Relaxed structures from a DFT study of these cases:
- bis(cyclopentadienyl)dimethylhafnium adsorbed on amorphous TiO2 with 4.1 OH per nm²
- the reaction O-H* + HfCp2Me2 → O-Hf(C5H5)2Me* + CH4 (HfCp2Me2 = bis(cyclopentadienyl)dimethylhafnium) on amorphous TiO2 with 4.1 OH per nm²
- the reaction HfCp2Me2 → Hf(C5H5)2Me* + Me* (HfCp2Me2 = bis(cyclopentadienyl)dimethylhafnium) on amorphous TiO2 with 4.1 OH per nm²
- the reaction O-H* + HfCp2Me2 → O-Hf(C5H5)Me2* + CpH (HfCp2Me2 = bis(cyclopentadienyl)dimethylhafnium) on amorphous TiO2 with 4.1 OH per nm²

They can include metastable forms and reference structures, such as a clean host or a free molecule. Learned potentials proposed many of the starting structures, and made any amorphous part.

A slab (C11H18HfO75Ti36), relaxed in r2SCAN+rVV10 with the first 47 atoms held:
141
Lattice="13 0 0 -6.5 11.2583 0 0 0 32.5" pbc="T T F"
O 7.145 3.862 6
O -3.152 5.491 6.403
O 4.19 3.112 6.476
O 3.922 0.177 6.751
Ti 8.773 4.061 6.781
O -2.293 8.465 6.923
O 9.6 2.466 7.042
Ti 5.65 3.967 7.07
Ti -2.344 6.75 7.476
Ti 3.905 1.723 7.724
O 5.365 5.664 7.66
Ti -2.189 10.043 7.885
O -0.652 6.258 7.987
Ti 9.406 1.253 8.396
O 8.118 4.448 8.43
O 4.618 8.38 8.356
O 4.009 11.092 8.418
O 5.609 2.754 8.466
O 7.615 0.843 8.588
O 2.293 1.978 8.579
O -0.467 9.516 8.633
O -3.709 9.711 8.83
Ti 5.281 6.845 9.042
O 4.681 0.531 9.054
O -3.212 6.684 9.059
O 7.301 7.459 9.077
O 1.489 4.777 9.332
O 6.505 10.214 9.358
Ti 4.756 9.804 9.48
Ti 6.247 1.338 9.596
Ti 8.244 5.801 9.605
Ti 0.102 5.889 9.558
Ti -5.104 9.102 9.731
O 9.808 2.031 9.946
O 3.756 6.204 9.909
Ti 1.299 1.832 10.098
Ti 0.307 9.35 10.187
O 2.165 9.78 10.227
O -0.526 1.768 10.281
O 6.402 5.481 10.282
O 0.693 7.411 10.531
Ti 2.87 4.807 10.566
O -1.097 5.112 10.661
O 4.293 3.589 10.766
O 5.373 8.192 10.752
O -0.17 11.157 10.923
O 1.778 0.325 10.963
O 6.782 2.569 11.072
Ti 10.99 1.424 11.199
O 8.908 5.045 11.156
O 1.807 3.082 11.339
O -1.378 8.977 11.275
O 4.389 10.722 11.275
Ti 5.808 4.259 11.445
O -4.389 8.747 11.43
Ti -2.448 4.954 11.841
Ti 2.668 10.119 11.958
O 10.706 3.058 12.149
O 1.959 5.513 12.107
O 8.767 0.714 12.164
Ti 1.497 7.292 12.308
Ti -2.833 8.576 12.328
O 4.68 5.578 12.37
Ti 5.062 7.495 12.356
O 3.12 8.13 12.366
O 0.934 9.362 12.435
O -2.43 6.766 12.537
Ti -0.747 10.421 12.62
Ti 2.139 0.082 12.727
Ti 7.456 1.839 12.678
O -2.705 10.616 12.702
O 6.797 6.97 12.964
O 11.907 1.181 13.085
Ti 1.876 3.4 13.21
O 6.348 3.894 13.315
O 6.25 0.748 13.472
O 5.449 8.955 13.477
O 2.15 1.647 13.572
O -5.609 10.333 13.601
O -2.201 4.751 13.797
Ti -1.445 2.996 13.88
O 0.484 6.937 13.854
Ti 5.416 10.796 13.923
O 0.268 3.667 13.956
H 0.245 6.007 13.998
Ti 7.312 8.339 13.987
O -1.181 9.185 13.965
O 3.49 10.482 14.03
O 8.391 2.595 14.124
O -3.779 8.177 14.055
O 3.265 4.008 14.229
Ti 4.786 4.941 14.199
Ti -2.913 6.435 14.439
O 4.378 6.669 14.679
H 7.096 0.364 14.985
Ti 7.503 4.146 15.049
O 8.535 5.602 15.007
H -2.654 10.971 15.098
O 10.792 2.417 15.384
Ti -0.454 8.364 15.399
O 1.364 8.862 15.478
O 7.859 0.337 15.593
O -1.646 6.879 15.576
Ti 2.694 10.023 15.644
O 5.829 11.152 15.646
O 5.88 4.616 15.69
O 6.755 8.035 15.67
Ti 9.077 1.858 15.79
H 6.679 10.906 16.047
C -3.204 11.153 16.009
Ti 5.031 7.567 16.14
O 3.976 8.987 16.441
H -4.227 9.203 16.355
O 8.177 3.181 16.536
H 3.927 1.952 16.574
C -4.038 10.218 16.664
O 9.834 0.327 16.816
C 3.374 1.054 16.81
O -1.024 9.332 16.76
H 10.805 0.29 16.863
H 5.415 5.654 17.483
O 5.012 6.526 17.609
H 6.565 1.57 17.737
C -4.494 10.811 17.87
C 2.566 0.845 17.958
Hf -1.988 10.47 18.082
H 1.166 10.431 18.266
C 6.281 0.897 18.532
H -5.13 10.339 18.603
H -3.501 8.17 18.665
H 2.402 1.551 18.756
C 0.376 10.903 18.827
C -2.832 8.777 19.282
C 5.284 1.138 19.51
H 4.67 2.023 19.572
H -2.017 8.128 19.619
C -0.28 10.358 19.946
H -3.393 9.068 20.175
C 5.23 0.022 20.369
H -0.078 9.399 20.396
H -1.945 11.145 21.2

A slab (C11H18HfO75Ti36), relaxed in r2SCAN+rVV10 with the first 47 atoms held:
141
Lattice="13 0 0 -6.5 11.2583 0 0 0 32.5" pbc="T T F"
O 7.145 3.862 6
O -3.152 5.491 6.403
O 4.19 3.112 6.476
O 3.922 0.177 6.751
Ti 8.773 4.061 6.781
O -2.293 8.465 6.923
O 9.6 2.466 7.042
Ti 5.65 3.967 7.07
Ti -2.344 6.75 7.476
Ti 3.905 1.723 7.724
O 5.365 5.664 7.66
Ti -2.189 10.043 7.885
O -0.652 6.258 7.987
Ti 9.406 1.253 8.396
O 8.118 4.448 8.43
O 4.618 8.38 8.356
O 4.009 11.092 8.418
O 5.609 2.754 8.466
O 7.615 0.843 8.588
O 2.293 1.978 8.579
O -0.467 9.516 8.633
O -3.709 9.711 8.83
Ti 5.281 6.845 9.042
O 4.681 0.531 9.054
O -3.212 6.684 9.059
O 7.301 7.459 9.077
O 1.489 4.777 9.332
O 6.505 10.214 9.358
Ti 4.756 9.804 9.48
Ti 6.247 1.338 9.596
Ti 8.244 5.801 9.605
Ti 0.102 5.889 9.558
Ti -5.104 9.102 9.731
O 9.808 2.031 9.946
O 3.756 6.204 9.909
Ti 1.299 1.832 10.098
Ti 0.307 9.35 10.187
O 2.165 9.78 10.227
O -0.526 1.768 10.281
O 6.402 5.481 10.282
O 0.693 7.411 10.531
Ti 2.87 4.807 10.566
O -1.097 5.112 10.661
O 4.293 3.589 10.766
O 5.373 8.192 10.752
O -0.17 11.157 10.923
O 1.778 0.325 10.963
O 6.78 2.569 11.074
Ti 10.99 1.425 11.198
O 8.904 5.044 11.156
O 1.807 3.084 11.337
O -1.384 8.98 11.263
O 4.391 10.721 11.28
Ti 5.806 4.261 11.447
O -4.387 8.746 11.426
Ti -2.451 4.953 11.839
Ti 2.665 10.115 11.957
O 10.698 3.058 12.149
O 1.958 5.512 12.105
O 8.767 0.713 12.161
Ti 1.496 7.292 12.306
Ti -2.828 8.57 12.322
O 4.678 5.577 12.373
Ti 5.065 7.493 12.358
O 3.118 8.129 12.365
O 0.93 9.359 12.431
O -2.431 6.762 12.534
Ti -0.756 10.422 12.618
Ti 2.137 0.086 12.729
Ti 7.458 1.837 12.676
O -2.707 10.618 12.71
O 6.796 6.969 12.971
O 11.91 1.189 13.077
Ti 1.866 3.408 13.209
O 6.344 3.894 13.319
O 6.253 0.742 13.472
O 5.44 8.946 13.487
O 2.124 1.653 13.57
O -5.62 10.333 13.587
O -2.212 4.75 13.796
O 0.479 6.915 13.846
Ti -1.453 2.998 13.88
O -1.192 9.158 13.938
Ti 5.41 10.799 13.904
O 0.257 3.681 13.953
H 0.235 5.985 13.978
O -3.786 8.166 14.047
Ti 7.307 8.342 13.994
O 3.49 10.49 14.025
O 8.382 2.587 14.131
O 3.259 4.008 14.225
Ti 4.783 4.938 14.204
Ti -2.922 6.431 14.44
O 4.388 6.667 14.688
H 7.095 0.35 14.987
O 8.53 5.594 15.015
Ti 7.497 4.138 15.057
H 4.559 0.983 15.331
H -3.324 9.942 15.264
O 10.78 2.421 15.384
Ti -0.437 8.343 15.364
O 1.384 8.845 15.423
O 7.854 0.325 15.599
O -1.648 6.878 15.57
Ti 2.693 10.018 15.633
O 5.813 11.166 15.627
O 5.873 4.605 15.697
O 6.769 8.057 15.684
Ti 9.07 1.852 15.796
C 3.81 0.67 16.045
C -3.454 10.737 15.98
H -6.282 11.101 15.972
Ti 5.042 7.581 16.14
O 3.976 8.992 16.44
O 8.167 3.171 16.545
O -0.966 9.333 16.723
O 9.829 0.324 16.819
H 10.8 0.286 16.867
C -4.325 10.714 17.094
C 3.396 1.391 17.187
H -4.991 9.905 17.356
H 3.786 2.346 17.503
H 5.431 5.667 17.477
O 5.03 6.54 17.608
C 2.4 0.637 17.847
Hf -1.969 10.508 17.975
H 6.386 1.784 18.187
H -3.527 8.203 18.193
H 1.191 10.709 18.202
H 1.901 0.907 18.766
C 6.155 0.934 18.813
C 0.358 10.965 18.837
C -3.071 8.83 18.968
H -2.384 8.197 19.539
H -3.874 9.13 19.649
C 5.13 0.86 19.794
C -0.249 10.125 19.79
H 4.427 1.642 20.035
H 0.032 9.107 20.007
C -1.318 10.84 20.386
H -1.981 10.463 21.149

A slab (C12H22HfO75Ti36), relaxed in r2SCAN+rVV10 with the first 47 atoms held:
146
Lattice="13 0 0 -6.5 11.2583 0 0 0 32.5" pbc="T T F"
O 7.145 3.862 6
O -3.152 5.491 6.403
O 4.19 3.112 6.476
O 3.922 0.177 6.751
Ti 8.773 4.061 6.781
O -2.293 8.465 6.923
O 9.6 2.466 7.042
Ti 5.65 3.967 7.07
Ti -2.344 6.75 7.476
Ti 3.905 1.723 7.724
O 5.365 5.664 7.66
Ti -2.189 10.043 7.885
O -0.652 6.258 7.987
Ti 9.406 1.253 8.396
O 8.118 4.448 8.43
O 4.618 8.38 8.356
O 4.009 11.092 8.418
O 5.609 2.754 8.466
O 7.615 0.843 8.588
O 2.293 1.978 8.579
O -0.467 9.516 8.633
O -3.709 9.711 8.83
Ti 5.281 6.845 9.042
O 4.681 0.531 9.054
O -3.212 6.684 9.059
O 7.301 7.459 9.077
O 1.489 4.777 9.332
O 6.505 10.214 9.358
Ti 4.756 9.804 9.48
Ti 6.247 1.338 9.596
Ti 8.244 5.801 9.605
Ti 0.102 5.889 9.558
Ti -5.104 9.102 9.731
O 9.808 2.031 9.946
O 3.756 6.204 9.909
Ti 1.299 1.832 10.098
Ti 0.307 9.35 10.187
O 2.165 9.78 10.227
O -0.526 1.768 10.281
O 6.402 5.481 10.282
O 0.693 7.411 10.531
Ti 2.87 4.807 10.566
O -1.097 5.112 10.661
O 4.293 3.589 10.766
O 5.373 8.192 10.752
O -0.17 11.157 10.923
O 1.778 0.325 10.963
O 6.757 2.563 11.063
Ti 10.993 1.423 11.202
O 8.898 5.037 11.153
O -1.412 8.982 11.241
O 4.394 10.725 11.291
O 1.814 3.074 11.353
Ti 5.812 4.254 11.439
O -4.384 8.764 11.43
Ti -2.455 4.942 11.834
Ti 2.65 10.165 12.027
O 8.718 0.756 12.085
O 1.961 5.523 12.103
O 10.669 3.064 12.152
Ti 1.508 7.295 12.284
Ti 5.067 7.474 12.348
Ti -2.829 8.563 12.329
O 4.699 5.548 12.398
O 3.111 8.102 12.36
O 0.912 9.358 12.444
O -2.47 6.749 12.536
Ti -0.773 10.44 12.571
Ti 2.106 0.04 12.728
Ti 7.419 1.836 12.68
O -2.705 10.61 12.755
O 6.81 6.977 12.939
O 11.924 1.218 13.053
Ti 1.871 3.34 13.222
O 6.379 3.837 13.311
O 6.267 0.691 13.508
O 5.391 8.884 13.526
O -5.634 10.284 13.549
O 2.094 1.594 13.619
O -2.194 4.76 13.8
O -1.214 9.047 13.845
Ti 5.202 10.755 13.84
Ti -1.433 2.962 13.856
O 0.444 6.892 13.861
O 3.432 10.565 13.867
O 0.271 3.688 13.956
H 0.266 5.944 13.988
Ti 7.293 8.349 13.983
O -3.8 8.133 14.072
O 8.372 2.492 14.153
O 3.285 3.936 14.217
Ti 4.804 4.87 14.21
Ti -2.969 6.396 14.431
O 4.384 6.57 14.736
H 7.185 0.244 14.983
O 8.521 5.549 15.021
Ti 7.52 4.052 15.078
Ti -0.48 8.205 15.197
O 10.787 2.404 15.359
O -1.707 6.894 15.642
O 5.665 11.076 15.585
O 7.796 0.236 15.745
O 5.895 4.497 15.704
O 6.774 8.009 15.682
O 1.182 8.751 15.677
H 2.46 0.208 15.806
Ti 9.111 1.764 15.795
H 6.607 11.048 15.823
Ti 5.051 7.546 16.125
H -4.692 9.846 16.213
H 5.174 1.589 16.326
O 3.943 8.927 16.445
Ti 2.417 9.886 16.416
H -0.496 10.324 16.434
O 8.23 3.1 16.551
O -1.178 9.645 16.551
C -4.304 10.782 16.618
H 10.881 0.23 16.665
O 9.923 0.352 16.873
H -5.094 11.256 17.215
H -4.078 7.647 17.254
C 4.917 1.372 17.354
H 2.803 2.041 17.47
H 5.438 5.627 17.481
O 5.082 6.52 17.607
Hf -2.547 10.361 17.942
C 3.662 1.609 17.956
C -3.662 8.105 18.14
H 6.802 0.53 18.184
H -1.578 7.354 18.186
C 5.771 0.81 18.331
C 1.784 9.55 18.379
H 0.697 9.558 18.474
C -2.354 7.952 18.637
H 2.151 8.553 18.637
H 7.614 9.295 18.889
C -4.358 8.986 19.005
H 2.232 10.284 19.053
C 3.728 1.168 19.297
C 5.039 0.673 19.53
C -2.22 8.761 19.791
H 2.929 1.219 20.02
C -3.474 9.385 20.029
H -1.332 8.856 20.398
H 5.417 0.278 20.46
H -3.707 10.044 20.85

A slab (C7H16HfO75Ti36), relaxed in r2SCAN+rVV10 with the first 47 atoms held:
135
Lattice="13 0 0 -6.5 11.2583 0 0 0 32.5" pbc="T T F"
O 7.145 3.862 6
O -3.152 5.491 6.403
O 4.19 3.112 6.476
O 3.922 0.177 6.751
Ti 8.773 4.061 6.781
O -2.293 8.465 6.923
O 9.6 2.466 7.042
Ti 5.65 3.967 7.07
Ti -2.344 6.75 7.476
Ti 3.905 1.723 7.724
O 5.365 5.664 7.66
Ti -2.189 10.043 7.885
O -0.652 6.258 7.987
Ti 9.406 1.253 8.396
O 8.118 4.448 8.43
O 4.618 8.38 8.356
O 4.009 11.092 8.418
O 5.609 2.754 8.466
O 7.615 0.843 8.588
O 2.293 1.978 8.579
O -0.467 9.516 8.633
O -3.709 9.711 8.83
Ti 5.281 6.845 9.042
O 4.681 0.531 9.054
O -3.212 6.684 9.059
O 7.301 7.459 9.077
O 1.489 4.777 9.332
O 6.505 10.214 9.358
Ti 4.756 9.804 9.48
Ti 6.247 1.338 9.596
Ti 8.244 5.801 9.605
Ti 0.102 5.889 9.558
Ti -5.104 9.102 9.731
O 9.808 2.031 9.946
O 3.756 6.204 9.909
Ti 1.299 1.832 10.098
Ti 0.307 9.35 10.187
O 2.165 9.78 10.227
O -0.526 1.768 10.281
O 6.402 5.481 10.282
O 0.693 7.411 10.531
Ti 2.87 4.807 10.566
O -1.097 5.112 10.661
O 4.293 3.589 10.766
O 5.373 8.192 10.752
O -0.17 11.157 10.923
O 1.778 0.325 10.963
O 6.781 2.568 11.072
Ti 10.99 1.424 11.199
O 8.906 5.043 11.156
O 1.806 3.084 11.337
O -1.381 8.981 11.272
O 4.387 10.723 11.275
Ti 5.808 4.259 11.446
O -4.389 8.746 11.427
Ti -2.45 4.95 11.84
Ti 2.666 10.123 11.958
O 1.96 5.514 12.106
O 8.762 0.714 12.167
O 10.699 3.055 12.151
Ti 1.503 7.294 12.303
Ti -2.834 8.572 12.322
O 4.683 5.582 12.369
Ti 5.069 7.498 12.361
O 3.12 8.132 12.363
O 0.929 9.36 12.431
O -2.433 6.764 12.532
Ti -0.752 10.427 12.617
Ti 2.139 0.085 12.727
Ti 7.452 1.844 12.682
O -2.704 10.609 12.718
O 6.802 6.973 12.969
O 11.912 1.183 13.081
Ti 1.871 3.405 13.209
O 6.346 3.892 13.313
O 6.243 0.75 13.469
O 5.451 8.956 13.485
O 2.145 1.65 13.567
O -5.608 10.333 13.595
O -2.204 4.751 13.794
O 0.481 6.913 13.848
Ti -1.451 2.993 13.882
Ti 5.42 10.801 13.925
O 0.264 3.672 13.955
H 0.234 5.982 13.975
Ti 7.316 8.342 13.995
O -1.171 9.17 13.966
O 3.498 10.492 14.032
O 8.379 2.592 14.134
O -3.773 8.179 14.054
O 3.265 4.007 14.223
Ti 4.786 4.944 14.198
Ti -2.913 6.435 14.436
O 4.383 6.674 14.676
H 7.094 0.356 14.985
O 8.539 5.607 15.008
Ti 7.505 4.149 15.057
H -3.255 10.256 15.162
Ti -0.406 8.322 15.348
O 10.777 2.413 15.379
O 1.401 8.837 15.403
O 7.859 0.325 15.589
O -1.63 6.873 15.562
Ti 2.701 10.024 15.641
O 5.837 11.168 15.643
H 4.062 1.5 15.708
O 5.882 4.629 15.686
O 6.767 8.047 15.68
Ti 9.064 1.854 15.805
C -3.516 10.837 16.033
H -6.301 10.967 16.044
Ti 5.039 7.571 16.139
C 3.448 0.877 16.343
O 3.989 8.994 16.434
O 8.182 3.195 16.539
O 9.833 0.329 16.82
O -0.909 9.272 16.782
H 10.803 0.298 16.874
C -4.275 10.367 17.136
H -4.719 9.384 17.225
H 5.4 5.659 17.513
C 2.97 1.218 17.631
O 5.018 6.543 17.613
H 6.26 1.605 17.8
Hf -1.899 10.533 17.891
C 2.215 0.129 18.122
H 3.164 2.145 18.148
C 6.049 0.809 18.52
H 7.003 0.311 18.741
H 1.734 0.07 19.086
H 5.719 1.296 19.446
H -2.976 8.595 19.646
C -2.297 9.446 19.761
H -1.332 9.045 20.101
H -2.692 10.07 20.569

A slab (C7H16HfO75Ti36), relaxed in r2SCAN+rVV10 with the first 47 atoms held:
135
Lattice="13 0 0 -6.5 11.2583 0 0 0 32.5" pbc="T T F"
O 7.145 3.862 6
O -3.152 5.491 6.403
O 4.19 3.112 6.476
O 3.922 0.177 6.751
Ti 8.773 4.061 6.781
O -2.293 8.465 6.923
O 9.6 2.466 7.042
Ti 5.65 3.967 7.07
Ti -2.344 6.75 7.476
Ti 3.905 1.723 7.724
O 5.365 5.664 7.66
Ti -2.189 10.043 7.885
O -0.652 6.258 7.987
Ti 9.406 1.253 8.396
O 8.118 4.448 8.43
O 4.618 8.38 8.356
O 4.009 11.092 8.418
O 5.609 2.754 8.466
O 7.615 0.843 8.588
O 2.293 1.978 8.579
O -0.467 9.516 8.633
O -3.709 9.711 8.83
Ti 5.281 6.845 9.042
O 4.681 0.531 9.054
O -3.212 6.684 9.059
O 7.301 7.459 9.077
O 1.489 4.777 9.332
O 6.505 10.214 9.358
Ti 4.756 9.804 9.48
Ti 6.247 1.338 9.596
Ti 8.244 5.801 9.605
Ti 0.101 5.889 9.558
Ti -5.105 9.102 9.731
O 9.809 2.031 9.945
O 3.756 6.204 9.909
Ti 1.299 1.832 10.098
Ti 0.307 9.35 10.187
O 2.165 9.78 10.227
O -0.526 1.768 10.281
O 6.402 5.481 10.282
O 0.693 7.411 10.531
Ti 2.87 4.807 10.566
O -1.097 5.112 10.661
O 4.293 3.589 10.766
O 5.373 8.192 10.752
O -0.17 11.157 10.923
O 1.778 0.325 10.963
O 6.78 2.571 11.072
Ti 10.991 1.424 11.196
O 8.901 5.041 11.156
O 1.801 3.097 11.323
O -1.377 8.971 11.269
O 4.388 10.723 11.278
Ti 5.807 4.26 11.445
O -4.385 8.734 11.425
Ti -2.455 4.952 11.839
Ti 2.66 10.128 11.96
O 10.705 3.059 12.142
O 1.957 5.509 12.109
O 8.762 0.72 12.157
Ti 1.502 7.299 12.3
Ti -2.829 8.575 12.322
O 4.686 5.581 12.375
Ti 5.07 7.497 12.359
O 3.121 8.124 12.362
O 0.931 9.355 12.429
O -2.436 6.761 12.54
Ti -0.76 10.433 12.615
Ti 2.148 0.101 12.737
Ti 7.455 1.849 12.679
O -2.695 10.619 12.68
O 6.8 6.99 12.983
O 11.894 1.187 13.093
Ti 1.845 3.446 13.193
O 6.35 3.894 13.314
O 6.252 0.751 13.467
O 2.096 1.688 13.53
O 5.439 8.972 13.466
O -5.608 10.342 13.581
O -2.264 4.736 13.799
O 0.484 6.906 13.849
Ti -1.47 3.001 13.884
O 0.232 3.709 13.939
Ti 5.4 10.798 13.91
H 0.23 5.975 13.967
Ti 7.323 8.371 13.992
O -1.18 9.164 13.953
O 3.467 10.485 14.017
O 8.385 2.592 14.133
O -3.777 8.188 14.059
O 3.246 4.021 14.218
Ti 4.779 4.934 14.203
Ti -2.94 6.433 14.436
O 4.403 6.67 14.689
H 7.086 0.359 14.979
O 8.503 5.621 15.028
Ti 7.496 4.145 15.059
H 4.039 0.783 15.3
Ti -0.413 8.298 15.324
H -3.41 10.542 15.321
O 10.783 2.395 15.389
O 1.393 8.839 15.391
O -1.635 6.846 15.54
O 7.84 0.325 15.597
Ti 2.687 10.021 15.633
O 5.868 4.595 15.694
O 6.745 8.152 15.687
O 5.786 11.106 15.653
Ti 9.061 1.852 15.799
C 3.395 0.153 15.923
Ti 5.042 7.578 16.148
H 6.325 10.441 16.109
H 2.502 0.738 16.164
O 3.972 8.986 16.442
O 8.174 3.182 16.543
O 9.797 0.326 16.841
O -0.917 9.205 16.78
H 10.766 0.302 16.901
H 5.547 2.184 17.371
H 5.43 5.666 17.536
O 5.055 6.554 17.624
H -4.095 8.604 17.603
Hf -2.109 10.479 17.651
C 5.345 1.499 18.181
H 7.241 0.339 18.341
C -3.77 9.257 18.427
C 6.24 0.532 18.697
H 3.253 2.005 18.741
H -4.643 9.84 18.741
C 4.138 1.41 18.912
H -3.507 8.602 19.265
C -0.922 11.096 19.738
C 4.278 0.385 19.875
H -0.509 10.286 20.322
H 3.528 0.067 20.582

A slab (C7H16HfO75Ti36), relaxed in r2SCAN+rVV10 with the first 47 atoms held:
135
Lattice="13 0 0 -6.5 11.2583 0 0 0 32.5" pbc="T T F"
O 7.145 3.862 6
O -3.152 5.491 6.403
O 4.19 3.112 6.476
O 3.922 0.177 6.751
Ti 8.773 4.061 6.781
O -2.293 8.465 6.923
O 9.6 2.466 7.042
Ti 5.65 3.967 7.069
Ti -2.344 6.75 7.476
Ti 3.905 1.723 7.724
O 5.365 5.664 7.66
Ti -2.189 10.043 7.885
O -0.652 6.258 7.987
Ti 9.406 1.253 8.396
O 8.118 4.448 8.43
O 4.618 8.38 8.356
O 4.009 11.092 8.418
O 5.609 2.754 8.466
O 7.615 0.843 8.588
O 2.293 1.978 8.579
O -0.467 9.516 8.633
O -3.709 9.711 8.83
Ti 5.281 6.845 9.042
O 4.681 0.531 9.054
O -3.212 6.684 9.059
O 7.301 7.459 9.077
O 1.489 4.777 9.332
O 6.505 10.214 9.358
Ti 4.756 9.804 9.48
Ti 6.247 1.338 9.596
Ti 8.244 5.801 9.605
Ti 0.102 5.889 9.558
Ti -5.104 9.102 9.731
O 9.808 2.031 9.945
O 3.756 6.204 9.909
Ti 1.299 1.832 10.098
Ti 0.307 9.35 10.187
O 2.165 9.78 10.227
O -0.526 1.768 10.281
O 6.402 5.481 10.282
O 0.693 7.411 10.531
Ti 2.87 4.807 10.566
O -1.097 5.112 10.661
O 4.293 3.589 10.766
O 5.373 8.192 10.752
O -0.17 11.157 10.923
O 1.778 0.325 10.963
O 6.78 2.566 11.078
Ti 10.987 1.423 11.201
O 8.904 5.034 11.152
O -1.403 8.991 11.231
O 1.809 3.076 11.347
O 4.388 10.721 11.276
Ti 5.807 4.259 11.447
O -4.388 8.784 11.438
Ti -2.451 4.949 11.838
Ti 2.667 10.115 11.956
O 1.956 5.52 12.098
O 8.78 0.721 12.157
O 10.699 3.055 12.153
Ti 1.5 7.291 12.304
Ti -2.815 8.578 12.326
O 4.68 5.583 12.364
Ti 5.068 7.501 12.362
O 3.118 8.138 12.36
O 0.926 9.366 12.426
O -2.455 6.763 12.523
Ti -0.754 10.438 12.596
Ti 2.133 0.068 12.726
Ti 7.472 1.838 12.679
O -2.697 10.636 12.731
O 6.794 6.98 12.979
O 11.895 1.178 13.094
Ti 1.873 3.371 13.221
O 6.333 3.898 13.326
O 6.279 0.725 13.464
O 5.441 8.965 13.48
O 2.151 1.622 13.598
O -5.609 10.336 13.63
O -2.192 4.759 13.792
O -1.218 9.077 13.841
Ti -1.455 2.996 13.887
O 0.498 6.929 13.861
Ti 5.399 10.794 13.935
O 0.265 3.651 13.964
H 0.277 5.996 14.015
Ti 7.311 8.345 14.015
O 3.463 10.484 14.042
O 8.379 2.597 14.134
O -3.788 8.169 14.066
O 3.25 4.018 14.219
Ti 4.774 4.953 14.192
Ti -2.92 6.44 14.434
O 4.345 6.687 14.65
H 7.059 0.389 15.04
O 8.547 5.596 15.004
Ti 7.484 4.161 15.055
H 4.531 1.26 15.2
Ti -0.493 8.367 15.316
O 10.775 2.426 15.391
O 1.298 8.895 15.476
O 7.835 0.353 15.629
O -1.637 6.882 15.576
O 5.889 4.717 15.683
O 6.724 8.04 15.686
Ti 2.66 10.036 15.651
O 5.794 11.138 15.662
Ti 9.056 1.872 15.804
H -4.318 10.63 15.881
Ti 4.995 7.562 16.128
H 6.623 10.846 16.086
C 4.711 1.467 16.263
H 5.705 1.912 16.365
O 3.93 8.977 16.43
O 8.155 3.198 16.545
H 3.99 2.239 16.563
O -1.165 9.452 16.584
O 9.825 0.332 16.817
H 10.798 0.29 16.835
C -4.289 10.609 16.981
H -4.746 9.675 17.319
H 1.636 0.201 17.367
H 5.346 5.661 17.49
Hf -2.132 10.897 17.451
O 4.947 6.536 17.608
H 5.905 1.92 19.04
H 0.408 10.696 19.241
C 5.351 1.033 19.304
C -0.62 10.982 19.412
C 3.968 0.967 19.582
H 3.277 1.797 19.552
C -1.68 10.108 19.753
H -1.602 9.04 19.887
C -2.865 10.879 19.854
H -3.848 10.502 20.089
